Relaxed structures: R-3c Ga2O3(01-12) on C2/c SnNb2O6(100)

1 cell of Ga2O3(01-12) on 1 of SnNb2O6(100), with [2-1-10] along [010]; the film is strained by +4.3% and −2.2% in the plane and −0.8% along its normal. The learned potential PET-MAD placed the film on the substrate, for up to three pairs of terminations. DFT then relaxed up to 6 Å on each side of the interface, with the rest of the substrate held and the rest of the film rigid, and the same atoms of each slab alone.

The interface (20 Ga, 12 Nb, 66 O and 6 Sn atoms), relaxed in r2SCAN+rVV10:
104
Lattice="4.8764 0 0 0 5.5504 0 0 0 56" pbc="T T F"
Sn 1.002 0.714 6.542
O 1.975 4.568 7.315
O 2.613 1.699 7.436
O 4.797 0.149 8.392
O 0.109 2.809 8.484
Nb 3.534 1.459 8.987
Nb 1.266 4.153 8.951
O 2.714 3.182 9.849
O 2.186 0.389 9.877
O 4.595 1.603 10.912
O 0.252 4.394 10.852
Nb 1.17 0.624 11.754
Nb 3.706 3.399 11.754
O 2.236 2.053 12.212
O 2.641 4.829 12.212
O 0.387 0.192 13.411
O 4.489 2.967 13.411
Sn 3.736 1.088 14.647
Sn 1.141 3.863 14.647
O 0.387 1.984 15.883
O 4.489 4.759 15.883
O 2.236 0.122 17.082
O 2.641 2.897 17.082
Nb 1.17 1.551 17.54
Nb 3.706 4.326 17.54
O 4.569 0.594 18.39
O 0.307 3.369 18.39
O 2.131 1.731 19.443
O 2.745 4.506 19.443
Nb 3.608 0.774 20.293
Nb 1.268 3.55 20.293
O 4.674 2.203 20.751
O 0.203 4.978 20.751
O 2.825 0.342 21.95
O 2.051 3.117 21.95
Sn 1.298 1.238 23.186
Sn 3.579 4.013 23.186
O 2.825 2.134 24.422
O 2.051 4.909 24.422
O 4.674 0.272 25.621
O 0.203 3.047 25.621
Nb 3.591 1.69 26.082
Nb 1.255 4.482 26.077
O 2.749 3.512 26.899
O 2.143 0.743 26.968
O 4.56 1.859 27.982
O 0.304 4.686 27.979
Nb 3.72 3.681 28.776
Nb 1.166 0.951 28.893
O 2.217 2.385 29.285
O 2.626 5.08 29.302
O 4.59 3.27 30.358
O 0.621 0.484 30.631
Sn 1.2 4.186 31.312
O 3.651 1.825 32.948
O 4.632 4.622 32.886
Ga 3.027 3.629 33.169
Ga 0.357 0.98 33.342
O 1.393 2.544 33.941
O 1.913 5.37 33.913
Ga 2.861 1.31 34.706
Ga 0.504 4.1 34.734
O 4.564 0.513 35.127
O 3.65 3.353 35.075
O 2.155 1.494 36.476
O 1.228 4.266 36.484
Ga 0.458 0.696 36.849
Ga 2.929 3.471 36.828
O 4.393 2.242 37.58
O 3.865 5.013 37.594
Ga 2.921 1.011 38.321
Ga 0.462 3.785 38.32
O 1.218 0.213 38.663
O 2.167 2.989 38.663
O 3.656 1.162 40.085
O 4.604 3.937 40.083
Ga 0.483 0.365 40.426
Ga 2.901 3.141 40.427
O 1.43 1.906 41.175
O 1.955 4.68 41.176
Ga 2.901 0.672 41.923
Ga 0.483 3.448 41.924
O 3.656 2.65 42.267
O 4.605 5.427 42.267
O 2.166 0.824 43.686
O 1.218 3.599 43.688
Ga 0.463 0.028 44.03
Ga 2.922 2.802 44.03
O 4.393 1.567 44.779
O 3.868 4.344 44.778
Ga 2.924 0.34 45.516
Ga 0.459 3.116 45.514
O 2.153 2.316 45.896
O 1.232 5.092 45.896
O 3.685 0.479 47.234
O 4.575 3.254 47.233
Ga 2.866 2.482 47.675
Ga 0.518 5.258 47.675
O 1.446 1.225 48.493
O 1.939 3.998 48.494
Ga 3.053 0.098 49.035
Ga 0.332 2.874 49.036
O 3.678 1.912 49.442
O 4.584 4.687 49.441

The strained slab of R-3c Ga2O3(01-12) alone (20 Ga and 30 O atoms), relaxed in r2SCAN+rVV10:
50
Lattice="4.8764 0 0 0 5.5504 0 0 0 30.24" pbc="T T F"
O 3.69 1.894 6.872
O 4.591 4.669 6.872
Ga 0.341 0.927 7.271
Ga 3.064 3.702 7.271
O 1.451 2.566 7.812
O 1.954 5.342 7.812
Ga 2.876 1.314 8.624
Ga 0.528 4.09 8.624
O 4.587 0.554 9.074
O 3.694 3.329 9.074
O 2.164 1.484 10.4
O 1.238 4.259 10.4
Ga 0.469 0.69 10.789
Ga 2.933 3.465 10.789
O 4.403 2.229 11.539
O 3.875 5.005 11.539
Ga 2.93 1.001 12.259
Ga 0.471 3.775 12.258
O 1.227 0.203 12.601
O 2.176 2.98 12.601
O 3.665 1.152 14.023
O 4.613 3.928 14.021
Ga 0.492 0.355 14.364
Ga 2.91 3.131 14.365
O 1.439 1.897 15.113
O 1.964 4.671 15.114
Ga 2.909 0.662 15.861
Ga 0.492 3.439 15.862
O 3.665 2.64 16.204
O 4.614 5.417 16.205
O 2.175 0.815 17.624
O 1.227 3.59 17.626
Ga 0.472 0.018 17.968
Ga 2.931 2.793 17.968
O 4.402 1.558 18.717
O 3.877 4.334 18.716
Ga 2.933 0.331 19.454
Ga 0.468 3.106 19.452
O 2.162 2.306 19.834
O 1.241 5.082 19.834
O 3.694 0.469 21.172
O 4.584 3.244 21.171
Ga 2.875 2.472 21.613
Ga 0.527 5.249 21.613
O 1.455 1.215 22.431
O 1.948 3.989 22.432
Ga 3.062 0.089 22.973
Ga 0.341 2.864 22.974
O 3.687 1.902 23.38
O 4.593 4.678 23.379
